Relaxed point defects in TeSe (P1)

Each is one defect in a periodic cell, named by the atoms that it adds and removes. Nearby atoms may have rearranged, and its site needn't be the most stable one. Unless it was free, the lattice is the bulk crystal's, which may come from another functional.

Sb in place of one Te atom (SbSe24Te23, charge -1), relaxed in r2SCAN+rVV10:
48
Lattice="10.8462 -3.7906 0.0062 -1.976 -11.4612 0.0257 1.9919 3.6527 -10.9935" pbc="T T T"
Te 0.064 -7.792 -10.955
Te 8.646 -7.751 -10.951
Te 6.472 -3.992 -10.97
Se 11.323 -6.908 -9.154
Se 9.186 -10.714 -9.111
Se 2.673 -6.951 -9.132
Se 6.891 -6.846 -9.055
Se 4.786 -3.131 -9.121
Se 9.108 -3.099 -9.142
Se 6.878 0.704 -9.139
Se 2.546 0.761 -9.141
Te 2.678 -8.824 -7.278
Sb 4.743 -5.097 -7.32
Te 0.494 -4.996 -7.338
Te 9.088 -4.951 -7.289
Te 2.556 -1.165 -7.34
Te 6.858 -1.192 -7.309
Te 11.165 -1.133 -7.3
Te 7 -8.737 -7.237
Te 2.489 -4.053 -5.577
Te 6.536 -3.95 -5.374
Te 4.323 -0.131 -5.364
Te 6.651 -11.572 -5.319
Te 0.135 -7.758 -5.323
Te 4.47 -7.795 -5.306
Te 8.869 -7.69 -5.271
Te 10.877 -3.882 -5.325
Se 0.655 -10.66 -3.476
Se 4.966 -10.631 -3.468
Se 9.306 -10.628 -3.458
Se 2.765 -6.817 -3.475
Se 7.109 -6.788 -3.469
Se 0.54 -2.953 -3.537
Se 4.837 -2.993 -3.513
Se 9.235 -2.905 -3.464
Se 0.604 -4.606 -1.86
Se 5.025 -12.325 -1.775
Se 9.37 -12.323 -1.776
Se 2.805 -8.523 -1.799
Se 7.159 -8.502 -1.802
Se 4.893 -4.668 -1.82
Se 9.226 -4.612 -1.808
Se 2.651 -0.916 -1.826
Te 2.381 -11.479 0.013
Te 0.215 -7.628 0.005
Te 8.848 -7.618 -0.003
Te 2.261 -3.765 -0.003
Te 6.584 -3.8 -0.005

Sb in place of one Te atom (SbSe24Te23, charge +1), loosely relaxed in r2SCAN+rVV10:
48
Lattice="10.8462 -3.7906 0.0062 -1.976 -11.4612 0.0257 1.9919 3.6527 -10.9935" pbc="T T T"
Te 4.411 -7.8 -10.957
Te 10.889 -3.882 -10.956
Se 9.257 -10.644 -9.18
Se 11.324 -6.911 -9.183
Se 4.806 -3.101 -9.151
Se 9.147 -3.006 -9.175
Se 2.615 0.762 -9.177
Se 2.695 -6.904 -9.122
Se 7.02 -6.938 -9.126
Se 6.93 0.741 -9.148
Te 11.238 -1.038 -7.352
Te 6.908 -8.879 -7.332
Te 0.499 -4.977 -7.309
Te 4.791 -4.969 -7.313
Te 9.154 -4.88 -7.312
Te 2.561 -1.154 -7.308
Te 6.872 -1.156 -7.308
Te 2.649 -8.816 -7.245
Te 8.815 -7.773 -5.363
Te 0.099 -7.546 -5.352
Te 2.298 -3.886 -5.363
Te 6.619 -11.528 -5.326
Te 4.448 -7.752 -5.309
Te 6.585 -3.916 -5.342
Te 10.902 -3.85 -5.343
Te 4.319 -0.113 -5.337
Se 9.251 -9.964 -3.921
Se 0.654 -10.654 -3.458
Se 4.954 -10.601 -3.459
Se 7.073 -6.856 -3.458
Se 2.801 -6.805 -3.452
Se 4.9 -3.007 -3.492
Se 9.182 -2.954 -3.495
Se 0.59 -2.915 -3.51
Se 0.632 -4.614 -1.851
Se 5.009 -12.342 -1.805
Se 2.847 -8.532 -1.799
Se 7.194 -8.479 -1.761
Se 4.975 -4.703 -1.808
Se 9.207 -4.665 -1.835
Se 2.749 -0.912 -1.816
Se 9.3 -13.007 -1.36
Sb -1.783 -11.494 0.014
Te 6.676 -11.481 0.014
Te 0.108 -7.797 0.007
Te 4.499 -7.643 0.012
Te 2.329 -3.797 -0.019
Te 6.686 -3.797 -0.011

Sb in place of one Te atom (SbSe24Te23, atomic moments summing to 0.6 μB), relaxed in r2SCAN+rVV10:
48
Lattice="10.8462 -3.7906 0.0062 -1.976 -11.4612 0.0257 1.9919 3.6527 -10.9935" pbc="T T T"
Te 2.109 -4.168 -10.969
Te 10.853 -3.892 -10.97
Se 9.24 -10.654 -9.167
Se 11.334 -6.969 -9.159
Se 7.014 -6.87 -9.167
Se 4.81 -3.1 -9.175
Se 9.116 -3.035 -9.17
Se 6.935 0.745 -9.153
Se 2.618 0.754 -9.179
Se 2.723 -6.903 -9.134
Te 11.209 -1.064 -7.353
Te 2.687 -8.807 -7.276
Te 6.977 -8.741 -7.288
Te 0.457 -5.026 -7.267
Te 4.788 -4.956 -7.322
Te 9.116 -4.941 -7.323
Te 2.581 -1.155 -7.321
Te 6.919 -1.114 -7.305
Te 2.259 -3.908 -5.354
Te 6.575 -3.893 -5.353
Te 10.892 -3.876 -5.363
Te 4.356 -0.1 -5.372
Te 6.732 -11.488 -5.318
Te 4.449 -7.732 -5.329
Te 8.772 -7.641 -5.348
Te 0.031 -7.636 -5.247
Se 9.211 -10.387 -3.644
Se 0.674 -10.635 -3.484
Se 5.007 -10.595 -3.478
Se 2.786 -6.807 -3.464
Se 7.066 -6.744 -3.493
Se 4.892 -2.973 -3.507
Se 9.202 -2.963 -3.51
Se 0.568 -2.935 -3.506
Se 5.035 -12.327 -1.819
Se 2.85 -8.531 -1.817
Se 7.195 -8.427 -1.816
Se 4.945 -4.667 -1.817
Se 9.229 -4.666 -1.84
Se 0.614 -4.645 -1.849
Se 2.757 -0.884 -1.836
Se 9.291 -13.012 -1.358
Sb -1.785 -11.488 0.015
Te 2.436 -11.439 0.014
Te 6.693 -11.449 -0.001
Te 4.512 -7.621 -0.011
Te 2.311 -3.796 -0.036
Te 6.647 -3.775 -0.012
